Relaxed point defects in Al2SnO5 (Cmcm)

Each is one defect in a periodic cell, named by the atoms that it adds and removes. Nearby atoms may have rearranged, and its site needn't be the most stable one. Unless it was free, the lattice is the bulk crystal's, which may come from another functional.

One interstitial F atom (Al20FO50Sn10, charge +3), loosely relaxed in r2SCAN:
81
Lattice="0 -9.5708 0 0 0 10.0575 -9.0923 -4.7854 0" pbc="T T T"
Al -3.577 -8.262 0.522
Al -7.07 -8.203 0.544
Al -5.436 -3.466 0.53
O -5.351 -7.68 0.637
O -1.746 -7.675 0.637
Al -1.969 -3.513 0.564
O -3.678 -2.895 0.631
Al -9.086 -13.106 0.724
O -7.289 -12.346 0.659
O -9.005 -8.62 0.758
O -8.932 -10.026 1.018
O -3.541 -9.962 1.097
O -9.039 -5.306 1.053
O -5.545 -5.165 1.098
O -2.306 -5.199 1.116
F -6.54 -9.895 1.228
O -7.275 -7.422 2.316
O -1.736 -2.638 2.318
O -9.08 -12.271 2.517
O -5.422 -12.24 2.534
Sn -3.594 -11.332 2.511
O -3.614 -7.473 2.544
Sn -5.413 -6.536 2.509
Sn -1.836 -6.521 2.501
Sn -7.233 -11.397 2.563
Sn -9.057 -6.54 2.584
O -7.295 -9.952 3.876
O -3.607 -9.991 3.942
O -9.052 -5.167 3.93
O -5.417 -5.205 3.944
O -1.719 -5.15 3.899
O -9.052 -7.726 4.338
O -3.576 -2.958 4.344
O -7.247 -12.513 4.386
O -5.45 -7.743 4.354
O -1.799 -7.706 4.368
Al -3.616 -8.268 4.47
Al 0.001 -8.251 4.477
Al -5.397 -3.49 4.486
Al -7.239 -8.259 4.553
Al -1.781 -3.472 4.554
Al -7.25 -10.86 5.507
Al -1.788 -6.052 5.487
Al -3.587 -10.838 5.589
Al -9.055 -6.099 5.558
Al -5.434 -6.071 5.591
O -9.069 -11.399 5.687
O -5.443 -11.366 5.744
O -7.252 -6.623 5.684
O -1.772 -1.831 5.678
O -3.581 -6.565 5.759
O -9.088 -13.967 6.107
O -7.296 -9.182 6.149
O -3.588 -9.114 6.131
O -1.731 -4.381 6.147
O -5.433 -4.342 6.134
Sn -9.083 -12.594 7.432
O -9.052 -6.833 7.547
Sn -5.403 -2.976 7.543
Sn -7.26 -7.815 7.562
Sn -3.602 -7.749 7.552
O -5.481 -6.901 7.569
Sn -1.765 -3.009 7.553
O -3.554 -2.098 7.572
O -7.331 -11.681 7.721
O -1.7 -6.883 7.799
O -3.499 -9.144 8.949
O -9.017 -13.717 9.039
O -7.092 -9.157 9.039
O -5.542 -4.341 8.959
O -1.909 -4.344 8.976
O -5.372 -11.362 9.341
O -3.686 -6.591 9.333
Al -7.096 -10.889 9.404
Al -9.062 -5.904 9.353
Al -3.561 -10.853 9.524
O -7.378 -6.674 9.482
Al -5.46 -6.056 9.52
Al -1.985 -6.038 9.538
O -1.643 -1.884 9.495
O -9.048 -10.782 9.814

One interstitial F atom (Al20FO50Sn10, charge +2, atomic moments summing to 0.9 μB), loosely relaxed in r2SCAN:
81
Lattice="0 -9.5708 0 0 0 10.0575 -9.0923 -4.7854 0" pbc="T T T"
Al -3.536 -8.262 0.483
Al -5.48 -3.438 0.503
Al -9.081 -13.006 0.575
Al -7.028 -8.256 0.574
O -5.313 -7.661 0.587
Al -1.977 -3.526 0.566
O -3.695 -2.915 0.601
O -7.29 -12.323 0.665
O -1.763 -7.704 0.662
O -8.919 -8.782 0.997
O -3.569 -9.968 1.05
O -9.042 -5.215 1.067
O -5.498 -5.156 1.054
O -2.239 -5.219 1.094
F -6.456 -9.823 1.337
O -8.923 -9.849 1.801
O -7.291 -7.36 2.27
O -1.702 -2.605 2.255
O -5.438 -12.193 2.525
Sn -3.591 -11.328 2.465
Sn -5.416 -6.524 2.467
Sn -1.801 -6.505 2.531
O -9.074 -12.26 2.558
Sn -7.26 -11.321 2.572
O -3.61 -7.428 2.562
Sn -9.051 -6.442 2.601
O -3.552 -9.948 3.867
O -5.497 -5.151 3.864
O -7.221 -9.944 3.969
O -1.801 -5.163 3.963
O -9.054 -5.136 3.997
O -9.058 -7.709 4.35
O -5.505 -7.718 4.281
O -3.545 -2.933 4.27
O -7.228 -12.486 4.408
Al -3.64 -8.223 4.44
O -1.813 -7.697 4.415
Al -5.399 -3.442 4.445
Al -9.081 -12.983 4.53
Al -7.255 -8.261 4.613
Al -1.777 -3.484 4.583
Al -3.576 -10.809 5.477
Al -5.476 -6.037 5.462
Al -7.222 -10.882 5.584
Al -1.833 -6.093 5.584
Al -9.055 -6.041 5.626
O -5.352 -11.381 5.699
O -9.055 -11.344 5.682
O -7.234 -6.613 5.722
O -3.717 -6.587 5.682
O -1.8 -1.812 5.704
O -3.688 -9.126 6.081
O -5.375 -4.351 6.079
O -9.069 -13.9 6.16
O -7.259 -9.169 6.216
O -1.804 -4.367 6.178
O -1.833 -6.892 7.429
O -7.233 -11.707 7.508
Sn -3.655 -7.773 7.507
Sn -0.02 -7.708 7.509
O -9.06 -6.832 7.507
Sn -5.369 -3.01 7.505
Sn -7.286 -7.827 7.644
Sn -1.757 -3.008 7.583
O -3.546 -2.144 7.714
O -5.508 -6.945 7.758
O -3.492 -9.157 8.911
O -5.557 -4.359 8.929
O -9.017 -13.815 8.963
O -1.689 -4.361 9.004
O -7.212 -9.233 9.097
O -5.453 -11.377 9.336
Al -7.245 -10.991 9.282
O -3.569 -6.581 9.299
O -0.002 -6.522 9.348
Al -9.077 -5.92 9.412
Al -3.622 -10.87 9.493
O -7.476 -6.773 9.545
Al -5.357 -6.067 9.499
Al -1.834 -6.068 9.534
O -1.618 -1.923 9.535

One interstitial C atom (Al20CO50Sn10, charge +2), loosely relaxed in r2SCAN:
81
Lattice="0 -9.5708 0 0 0 10.0575 -9.0923 -4.7854 0" pbc="T T T"
Al -9.062 -13.023 0.524
Al -3.472 -8.3 0.549
Al -7.451 -8.13 0.507
Al -1.905 -3.463 0.515
O -1.754 -7.686 0.61
Al -5.456 -3.491 0.596
O -3.703 -2.913 0.646
O -0.098 -2.949 0.638
O -7.236 -12.422 0.687
O -5.438 -8.554 0.868
O -3.183 -9.993 1.074
O -5.47 -5.269 1.052
O -9.055 -5.181 1.065
O -1.824 -5.172 1.082
O -7.08 -9.847 1.306
C -5.741 -9.672 1.452
O -3.704 -7.391 2.331
O -7.246 -7.326 2.256
Sn -3.714 -11.252 2.489
O -0.024 -7.435 2.514
Sn -1.855 -6.54 2.488
O -1.882 -2.629 2.546
Sn -0.053 -1.749 2.491
O -5.45 -12.367 2.593
Sn -7.268 -11.489 2.635
Sn -5.468 -6.463 2.608
O -7.324 -10.013 3.95
O -9.06 -5.17 3.902
O -1.893 -5.169 3.89
O -3.656 -9.953 3.95
O -5.463 -5.163 4.02
O -9.041 -7.746 4.272
O -5.493 -7.745 4.334
O -1.888 -7.727 4.308
O -7.311 -12.549 4.448
Al -1.829 -3.438 4.446
O -3.637 -2.917 4.442
Al -0.073 -8.262 4.507
Al -7.289 -8.303 4.572
Al -3.671 -8.271 4.559
Al -5.421 -3.448 4.565
Al -9.075 -6.053 5.513
Al -1.865 -6.032 5.502
Al -7.318 -10.896 5.599
Al -3.609 -10.88 5.569
Al -5.478 -6.046 5.644
O -5.484 -11.355 5.695
O -7.294 -6.617 5.718
O -3.653 -6.601 5.713
O -0.081 -6.608 5.703
O -1.747 -1.813 5.677
O -0.083 -9.149 6.128
O -1.758 -4.347 6.096
O -7.285 -9.179 6.182
O -3.651 -9.154 6.16
O -5.455 -4.338 6.197
O -7.309 -11.677 7.537
Sn -0.058 -7.78 7.53
O -5.472 -6.845 7.531
Sn -1.797 -3.003 7.523
Sn -5.428 -2.899 7.527
O -3.603 -2.09 7.483
Sn -7.273 -7.803 7.575
Sn -3.659 -7.791 7.567
O -9.055 -6.911 7.68
O -1.868 -6.897 7.703
O -9.005 -13.911 8.948
O -1.961 -4.372 8.938
O -7.363 -9.16 9.044
O -3.638 -9.149 8.97
O -5.506 -4.235 8.97
O -5.449 -11.25 9.341
Al -7.273 -10.928 9.335
O -1.829 -1.828 9.339
O -9.055 -11.341 9.408
Al -5.453 -5.927 9.374
Al -3.578 -10.855 9.505
O -7.145 -6.663 9.475
O -3.799 -6.692 9.509
Al -1.814 -6.076 9.519
Al -0.051 -1.272 9.49

One interstitial C atom (Al20CO50Sn10, charge +4), loosely relaxed in r2SCAN:
81
Lattice="0 -9.5708 0 0 0 10.0575 -9.0923 -4.7854 0" pbc="T T T"
Al -7.256 -8.335 0.417
Al -3.659 -8.333 0.427
Al -5.458 -3.506 0.407
Al -0.079 -8.293 0.503
Al -1.744 -3.509 0.504
O -7.302 -12.578 0.566
O -3.614 -3.01 0.569
O -9.008 -7.776 0.742
O -5.459 -7.797 0.709
O -1.904 -7.778 0.743
O -5.462 -5.195 0.973
O -7.318 -10.029 1.07
O -3.603 -10.029 1.079
O -9.024 -5.199 1.098
O -1.889 -5.201 1.098
O -5.458 -12.388 2.44
Sn -7.259 -11.502 2.365
Sn -5.457 -6.457 2.406
Sn -3.654 -1.935 2.368
O -0.001 -7.434 2.526
Sn -9.077 -6.542 2.515
Sn -1.835 -6.544 2.516
O -1.817 -2.651 2.525
O -7.21 -7.354 2.786
O -3.705 -7.357 2.781
O -6.606 -9.857 3.62
O -4.29 -9.86 3.641
C -5.45 -9.382 3.868
O -9.076 -5.17 3.93
O -1.835 -5.171 3.932
O -5.455 -5.273 3.974
O -7.212 -12.346 4.349
O -3.706 -2.781 4.347
O -5.455 -8.22 4.441
O -1.749 -7.732 4.37
Al -5.459 -3.501 4.398
O -0.073 -2.944 4.372
Al -9.051 -13.011 4.483
Al -7.434 -8.058 4.529
Al -3.478 -8.06 4.532
Al -1.863 -3.44 4.485
O -7.188 -6.607 5.641
O -3.723 -6.605 5.641
Al -1.784 -6.03 5.581
Al -0.043 -1.246 5.577
O -9.075 -11.345 5.671
Al -5.456 -5.914 5.729
O -1.844 -1.775 5.663
Al -7.294 -10.954 5.813
Al -3.622 -10.951 5.81
O -5.457 -11.195 5.868
O -7.407 -9.177 5.959
O -3.504 -9.174 5.969
O -8.973 -13.898 6.108
O -1.946 -4.325 6.11
O -5.461 -4.208 6.082
O -9.061 -6.909 7.404
O -1.858 -6.907 7.414
Sn -7.282 -7.836 7.48
Sn -3.635 -7.838 7.488
O -5.457 -6.925 7.489
O -7.331 -11.704 7.576
Sn -0.066 -7.816 7.556
Sn -1.758 -3.031 7.559
Sn -5.458 -2.934 7.57
O -3.584 -2.132 7.576
O -7.265 -9.222 8.869
O -3.649 -9.222 8.879
O -0.111 -9.19 8.943
O -5.456 -4.401 8.85
O -1.712 -4.405 8.945
O -7.265 -6.67 9.337
O -3.653 -6.67 9.344
O -5.457 -11.411 9.389
O -0.084 -6.659 9.404
Al -5.458 -6.105 9.416
O -1.739 -1.874 9.407
Al -7.332 -10.93 9.478
Al -3.584 -10.929 9.484
Al -9.052 -6.085 9.544
Al -1.865 -6.087 9.542

One interstitial C atom (Al20CO50Sn10), loosely relaxed in r2SCAN:
81
Lattice="0 -9.5708 0 0 0 10.0575 -9.0923 -4.7854 0" pbc="T T T"
O -5.116 -8.581 0.315
Al -7.701 -8.495 0.419
Al -9.029 -13.097 0.474
Al -5.452 -3.47 0.547
Al -1.886 -3.514 0.516
Al -3.316 -8.359 0.55
O -7.274 -12.59 0.662
O -1.658 -7.722 0.655
O -3.643 -3 0.684
O -0.127 -2.939 0.709
C -5.978 -8.006 1.027
O -5.472 -5.228 1.024
O -7.601 -10.131 1.065
O -3.319 -10.07 1.111
O -9.09 -5.214 1.087
O -1.781 -5.21 1.107
O -3.57 -7.477 2.388
O -5.465 -12.193 2.479
Sn -7.304 -11.378 2.546
Sn -3.626 -11.364 2.544
Sn -5.484 -6.571 2.522
Sn -1.804 -6.55 2.55
O -1.824 -2.695 2.627
Sn -0.075 -1.718 2.567
O -0.015 -7.465 2.665
O -7.397 -7.218 2.944
O -3.663 -9.968 3.937
O -7.278 -9.948 3.91
O -5.381 -5.173 3.9
O -1.839 -5.193 3.962
O -0.144 -0.387 3.984
O -7.262 -12.535 4.39
O -5.415 -7.716 4.409
O -3.665 -2.945 4.391
Al -7.308 -8.195 4.519
Al -0.035 -8.243 4.516
O -1.869 -7.725 4.45
Al -5.457 -3.478 4.51
Al -1.845 -3.476 4.536
Al -3.656 -8.267 4.551
O -0.073 -2.959 4.577
Al -7.277 -10.833 5.545
Al -5.437 -6.072 5.524
Al -3.659 -10.848 5.571
Al -1.854 -6.082 5.597
Al -0.043 -1.306 5.608
O -9.091 -11.358 5.704
O -5.466 -11.368 5.69
O -7.249 -6.561 5.75
O -3.658 -6.587 5.76
O -1.885 -1.773 5.765
O -9.085 -13.923 6.145
O -7.215 -9.13 6.127
O -5.466 -4.366 6.129
O -3.718 -9.153 6.164
O -1.913 -4.368 6.16
Sn -7.265 -7.766 7.536
Sn -0.011 -7.774 7.536
Sn -5.458 -2.959 7.502
O -0.01 -2.131 7.543
O -7.266 -11.694 7.565
Sn -3.622 -7.811 7.59
O -1.832 -6.887 7.56
Sn -1.838 -2.998 7.551
O -3.662 -2.105 7.604
O -5.428 -6.921 7.658
O -9.036 -13.968 8.923
O -7.498 -9.226 8.871
O -3.229 -9.2 8.925
O -5.42 -4.287 8.926
O -1.858 -4.399 8.954
O -9.083 -11.426 9.324
O -7.267 -6.611 9.352
Al -5.452 -5.976 9.389
O -1.804 -1.883 9.373
O -5.451 -11.323 9.454
Al -7.294 -10.942 9.47
Al -3.582 -10.883 9.509
O -3.652 -6.666 9.49
Al -1.791 -6.105 9.528
Al -0.015 -1.305 9.503

One interstitial C atom (Al20CO50Sn10, charge -2), loosely relaxed in r2SCAN:
81
Lattice="0 -9.5708 0 0 0 10.0575 -9.0923 -4.7854 0" pbc="T T T"
O -0.051 -3.113 0.327
Al -9.091 -13.291 0.448
O -7.306 -12.467 0.407
Al -1.819 -3.519 0.43
Al -7.322 -8.189 0.503
O -1.728 -7.762 0.486
Al -5.495 -3.41 0.535
Al -3.594 -8.219 0.553
O -5.453 -7.714 0.704
O -3.597 -2.952 0.748
O -0.473 -0.694 0.819
O -3.583 -9.955 1.129
O -7.205 -9.891 1.06
O -1.847 -5.19 1.06
O -5.506 -5.14 1.106
O -8.741 -13.475 2.157
O -7.408 -7.254 2.314
O -5.53 -12.141 2.473
Sn -3.613 -11.368 2.533
Sn -7.332 -11.202 2.492
O -3.574 -7.383 2.479
Sn -5.47 -6.551 2.491
Sn -1.696 -6.557 2.487
Sn -0.019 -1.435 2.542
O -1.701 -2.582 2.63
C -8.999 -12.318 2.873
O -3.596 -9.962 3.939
O -5.522 -5.162 3.918
O -1.839 -5.2 3.919
O -7.192 -9.94 3.995
O -0.06 -0.42 4.171
O -5.511 -7.732 4.262
O -3.638 -2.981 4.291
Al -1.766 -3.468 4.442
Al -3.648 -8.241 4.529
O -9.034 -7.753 4.52
Al -5.465 -3.438 4.543
Al -7.287 -8.271 4.605
Al -9.082 -12.997 4.707
O -1.895 -7.77 4.66
O -7.212 -12.591 4.754
Al -5.462 -6.014 5.544
Al -7.223 -10.906 5.602
Al -3.64 -10.839 5.585
Al -1.866 -6.119 5.552
O -5.394 -11.349 5.668
O -3.739 -6.585 5.688
O -1.848 -1.814 5.715
Al -0.016 -1.332 5.697
O -7.217 -6.57 5.784
O -0.003 -6.529 5.799
O -1.867 -4.385 6.08
O -7.197 -9.16 6.192
O -3.798 -9.133 6.153
O -5.293 -4.355 6.158
O -0.037 -9.161 6.29
O -3.673 -2.083 7.449
O -1.883 -6.911 7.541
Sn -5.435 -2.983 7.55
Sn -1.908 -3.042 7.485
O -0.014 -2.2 7.518
Sn -9.084 -12.477 7.593
O -7.207 -11.654 7.558
Sn -7.218 -7.766 7.572
Sn -3.666 -7.772 7.56
O -5.434 -6.85 7.652
O -8.994 -13.999 8.875
O -7.096 -9.129 8.944
O -2.033 -4.412 8.883
O -3.647 -9.132 8.976
O -5.389 -4.339 8.969
O -0.005 -6.399 9.212
O -1.919 -1.867 9.22
Al -0.071 -1.461 9.349
O -5.376 -11.365 9.422
O -7.279 -6.568 9.39
Al -7.248 -10.844 9.499
O -3.648 -6.605 9.463
Al -5.444 -6.054 9.538
Al -1.828 -6.103 9.5
Al -3.628 -10.826 9.552

One interstitial C atom (Al20CO50Sn10, charge -1, atomic moments summing to 0.6 μB), loosely relaxed in r2SCAN:
81
Lattice="0 -9.5708 0 0 0 10.0575 -9.0923 -4.7854 0" pbc="T T T"
Al -0.001 -8.358 0.55
Al -7.25 -8.252 0.493
Al -3.615 -8.257 0.51
Al -5.479 -3.468 0.516
Al -1.842 -3.467 0.49
O -7.274 -12.524 0.572
O -5.432 -7.702 0.627
O -1.823 -7.74 0.576
O -3.658 -2.918 0.627
O -0.001 -3.097 0.705
O -6.989 -9.926 1.027
O -2.102 -5.141 1.025
O -0.003 -0.562 1.018
O -3.622 -9.967 1.099
O -5.468 -5.181 1.104
O -9.088 -13.029 2.482
O -5.455 -12.224 2.505
Sn -3.638 -11.335 2.514
Sn -7.163 -11.166 2.507
O -7.246 -7.449 2.521
O -3.643 -7.442 2.517
Sn -5.455 -6.549 2.52
Sn -1.934 -6.387 2.504
O -1.848 -2.667 2.523
Sn -0.001 -1.84 2.513
C -0.001 -6.891 2.57
O -3.63 -9.967 3.932
O -5.467 -5.182 3.936
O -6.977 -9.926 3.993
O -2.112 -5.144 3.989
O -0.001 -0.548 3.999
O -0.002 -3.09 4.325
O -5.428 -7.7 4.409
O -3.668 -2.916 4.405
O -7.268 -12.53 4.462
Al -3.612 -8.257 4.522
Al 0.001 -8.343 4.472
Al -7.248 -8.25 4.526
O -1.822 -7.748 4.465
Al -5.481 -3.474 4.528
Al -1.847 -3.468 4.522
Al -7.262 -10.884 5.564
Al -3.643 -10.87 5.563
Al -5.449 -6.087 5.568
Al -1.83 -6.101 5.563
Al 0 -1.309 5.624
O -5.444 -11.379 5.749
O -9.091 -11.341 5.71
O -7.289 -6.619 5.689
O -3.648 -6.593 5.747
O -1.806 -1.831 5.689
O -9.087 -13.936 6.148
O -7.326 -9.159 6.147
O -3.652 -9.161 6.146
O -5.444 -4.377 6.15
O -1.771 -4.373 6.145
Sn -9.09 -12.536 7.542
Sn -7.278 -7.796 7.54
Sn -3.647 -7.776 7.545
O -5.479 -6.916 7.536
Sn -5.446 -2.993 7.549
Sn -1.815 -3.012 7.536
O -3.613 -2.13 7.543
O 0 -2.099 7.542
O -7.266 -11.7 7.559
O -1.824 -6.916 7.553
O -7.321 -9.158 8.931
O -3.647 -9.16 8.945
O -0.003 -9.153 8.933
O -1.771 -4.374 8.926
O -5.447 -4.376 8.95
O -5.438 -11.378 9.348
O -3.655 -6.592 9.343
O -7.287 -6.619 9.394
O -0.002 -6.557 9.386
O -1.804 -1.836 9.391
Al -0.001 -1.314 9.449
Al -7.264 -10.888 9.51
Al -3.639 -10.871 9.525
Al -5.452 -6.084 9.532
Al -1.83 -6.101 9.508

One interstitial C atom (Al20CO50Sn10, charge +1, atomic moments summing to 0.6 μB), loosely relaxed in r2SCAN:
81
Lattice="0 -9.5708 0 0 0 10.0575 -9.0923 -4.7854 0" pbc="T T T"
Al -9.063 -13.022 0.536
Al -3.504 -8.289 0.537
Al -7.41 -8.173 0.544
Al -1.911 -3.449 0.531
O -1.769 -7.672 0.597
Al -5.453 -3.52 0.574
O -0.087 -2.958 0.64
O -3.716 -2.899 0.627
O -7.219 -12.485 0.689
O -3.114 -9.961 1.038
O -5.425 -8.426 0.972
O -5.45 -5.301 1.053
O -9.066 -5.185 1.073
O -1.845 -5.162 1.089
O -7.08 -9.94 1.195
C -5.657 -9.686 1.54
O -7.306 -7.368 2.343
Sn -3.806 -11.156 2.432
O -3.64 -7.404 2.43
O -0.01 -7.425 2.474
Sn -1.826 -6.53 2.495
O -1.943 -2.598 2.53
Sn -0.099 -1.753 2.497
O -5.446 -12.39 2.616
Sn -7.249 -11.455 2.608
Sn -5.47 -6.561 2.574
O -7.388 -10.003 3.939
O -9.09 -5.16 3.906
O -1.868 -5.155 3.895
O -3.593 -9.956 3.96
O -5.461 -5.2 3.971
O -5.489 -7.762 4.35
O -9.089 -7.73 4.291
O -1.846 -7.711 4.343
O -7.319 -12.543 4.424
Al -1.863 -3.421 4.448
Al -7.313 -8.288 4.522
Al -3.646 -8.261 4.531
Al -0.052 -8.256 4.524
Al -5.422 -3.469 4.52
O -3.648 -2.924 4.483
Al -9.083 -6.049 5.512
Al -1.849 -6.03 5.499
Al -7.322 -10.883 5.587
Al -3.615 -10.889 5.57
Al -5.483 -6.058 5.603
O -5.499 -11.343 5.685
O -7.304 -6.613 5.696
O -3.645 -6.595 5.707
O -0.07 -6.597 5.726
O -1.749 -1.797 5.705
O -7.299 -9.161 6.15
O -3.646 -9.147 6.148
O -0.049 -9.143 6.143
O -1.771 -4.346 6.101
O -5.489 -4.344 6.162
O -7.31 -11.663 7.539
O -5.478 -6.843 7.52
Sn -1.796 -2.996 7.527
Sn -5.447 -2.908 7.509
O -3.61 -2.104 7.466
Sn -7.272 -7.805 7.564
Sn -3.657 -7.782 7.556
Sn -0.039 -7.765 7.553
O -9.046 -6.907 7.689
O -1.859 -6.903 7.722
O -1.942 -4.368 8.947
O -5.492 -4.271 8.947
O -9.022 -13.917 8.96
O -7.338 -9.143 9.021
O -3.683 -9.148 8.952
O -5.446 -11.296 9.3
O -1.833 -1.827 9.329
O -9.037 -11.336 9.435
Al -7.241 -10.892 9.428
Al -5.46 -5.955 9.376
Al -3.594 -10.852 9.495
O -7.148 -6.669 9.505
O -3.794 -6.687 9.5
Al -1.806 -6.076 9.526
Al -0.038 -1.291 9.502

One interstitial C atom (Al20CO50Sn10, charge +3, atomic moments summing to 0.7 μB), loosely relaxed in r2SCAN:
81
Lattice="0 -9.5708 0 0 0 10.0575 -9.0923 -4.7854 0" pbc="T T T"
Al -7.274 -8.309 0.472
Al -3.641 -8.31 0.464
Al -0.055 -8.277 0.492
Al -5.457 -3.497 0.463
Al -1.769 -3.492 0.491
O -7.311 -12.555 0.595
O -3.604 -2.984 0.594
O -9.052 -7.757 0.721
O -5.455 -7.767 0.665
O -1.866 -7.756 0.72
O -5.455 -5.203 1.023
O -7.324 -10.011 1.094
O -3.588 -10.01 1.09
O -9.058 -5.183 1.104
O -1.86 -5.183 1.105
O -5.456 -12.362 2.411
Sn -7.255 -11.457 2.419
Sn -3.658 -11.455 2.418
Sn -5.456 -6.52 2.433
Sn -1.821 -6.545 2.515
Sn -0.001 -1.757 2.515
O -9.085 -12.204 2.568
O -1.829 -2.631 2.572
O -7.252 -7.403 2.676
O -3.662 -7.4 2.684
C -5.458 -9.34 3.568
O -6.667 -9.947 3.788
O -4.25 -9.945 3.784
O -9.07 -5.178 3.93
O -1.843 -5.179 3.929
O -5.457 -5.299 3.973
O -7.199 -12.433 4.348
O -5.459 -8.15 4.266
O -1.777 -7.748 4.378
Al -5.456 -3.541 4.419
O -0.044 -2.963 4.377
O -3.715 -2.86 4.351
Al -9.054 -13.015 4.481
Al -7.391 -8.123 4.523
Al -3.524 -8.122 4.521
Al -1.86 -3.444 4.48
O -9.045 -11.347 5.62
O -7.181 -6.627 5.626
O -3.736 -6.628 5.627
Al -1.783 -6.054 5.566
O -1.867 -1.777 5.623
Al -0.037 -1.268 5.567
Al -7.246 -10.925 5.732
Al -3.667 -10.927 5.734
Al -5.458 -5.949 5.724
O -5.457 -11.254 5.883
O -7.381 -9.162 6.022
O -3.535 -9.163 6.018
O -8.994 -13.91 6.107
O -5.458 -4.252 6.109
O -1.918 -4.34 6.106
O -9.076 -6.909 7.38
O -1.838 -6.91 7.375
Sn -7.285 -7.822 7.507
Sn -3.63 -7.822 7.502
Sn -0.042 -7.805 7.539
O -5.458 -6.913 7.521
Sn -1.781 -3.019 7.538
O -7.324 -11.689 7.568
Sn -5.459 -2.945 7.578
O -3.593 -2.12 7.567
O -7.277 -9.193 8.911
O -3.639 -9.194 8.905
O -0.081 -9.174 8.937
O -5.459 -4.386 8.896
O -1.742 -4.389 8.936
O -3.626 -6.641 9.346
O -5.458 -11.397 9.403
O -7.288 -6.641 9.353
O -0.072 -6.636 9.389
O -1.752 -1.851 9.387
Al -7.323 -10.906 9.495
Al -3.592 -10.907 9.492
Al -5.457 -6.101 9.453
Al -9.07 -6.07 9.554
Al -1.845 -6.069 9.555

One interstitial Ni atom (Al20NiO50Sn10, charge +2, atomic moments summing to 1.9 μB), loosely relaxed in r2SCAN:
81
Lattice="0 -9.5708 0 0 0 10.0575 -9.0923 -4.7854 0" pbc="T T T"
Al -0.045 -8.269 0.496
Al -7.274 -8.232 0.524
Al -3.642 -8.232 0.526
Al -5.458 -3.467 0.506
Al -1.778 -3.484 0.497
O -9.074 -7.757 0.645
O -1.841 -7.758 0.646
O -7.295 -12.521 0.651
O -5.459 -7.74 0.694
O -3.62 -2.95 0.651
O -5.459 -5.167 1.071
O -1.815 -5.19 1.084
O -0.005 -0.404 1.084
O -7.059 -9.962 1.206
O -3.86 -9.962 1.208
O -5.457 -12.277 2.512
Sn -7.336 -11.492 2.503
O -0.057 -7.488 2.511
O -7.275 -7.4 2.503
O -3.64 -7.399 2.496
Sn -9.083 -6.543 2.504
Sn -5.457 -6.479 2.504
Sn -1.83 -6.544 2.504
O -1.763 -2.702 2.509
Sn -3.577 -1.924 2.504
Ni -5.456 -9.45 2.754
O -7.107 -9.99 3.849
O -3.805 -9.99 3.849
O -1.812 -5.206 3.936
O -0.01 -0.421 3.935
O -5.457 -5.23 3.996
O -5.456 -7.972 4.115
O -7.283 -12.545 4.351
O -9.083 -7.762 4.389
O -1.832 -7.762 4.387
O -3.63 -2.975 4.351
Al -0.026 -8.28 4.517
Al -7.304 -8.239 4.515
Al -3.61 -8.239 4.516
Al -5.457 -3.482 4.495
Al -1.796 -3.495 4.518
Al -7.258 -10.887 5.574
Al -3.656 -10.888 5.574
O -7.201 -6.643 5.646
O -3.712 -6.644 5.646
Al -9.09 -6.094 5.567
Al -1.825 -6.094 5.567
O -9.079 -11.378 5.652
O -5.457 -11.378 5.675
Al -5.456 -5.993 5.691
O -1.835 -1.808 5.653
O -9.058 -13.945 6.135
O -7.28 -9.167 6.106
O -3.635 -9.168 6.107
O -1.858 -4.374 6.136
O -5.457 -4.304 6.152
Sn -9.088 -12.558 7.532
O -7.28 -11.657 7.534
Sn -7.28 -7.815 7.548
Sn -3.634 -7.817 7.55
O -9.086 -6.91 7.49
O -5.457 -6.908 7.539
O -1.829 -6.91 7.491
Sn -1.827 -2.986 7.532
O -3.636 -2.086 7.536
Sn -5.457 -2.946 7.559
O -0.01 -9.146 8.935
O -1.812 -4.36 8.936
O -5.458 -4.345 8.938
O -7.285 -9.163 8.99
O -3.631 -9.163 8.992
O -5.458 -11.384 9.405
O -7.268 -6.602 9.377
O -3.648 -6.602 9.379
O -0.004 -6.585 9.412
O -1.819 -1.8 9.413
Al -7.263 -10.87 9.538
Al -3.653 -10.871 9.538
Al -9.089 -6.073 9.512
Al -5.458 -6.058 9.49
Al -1.827 -6.073 9.512
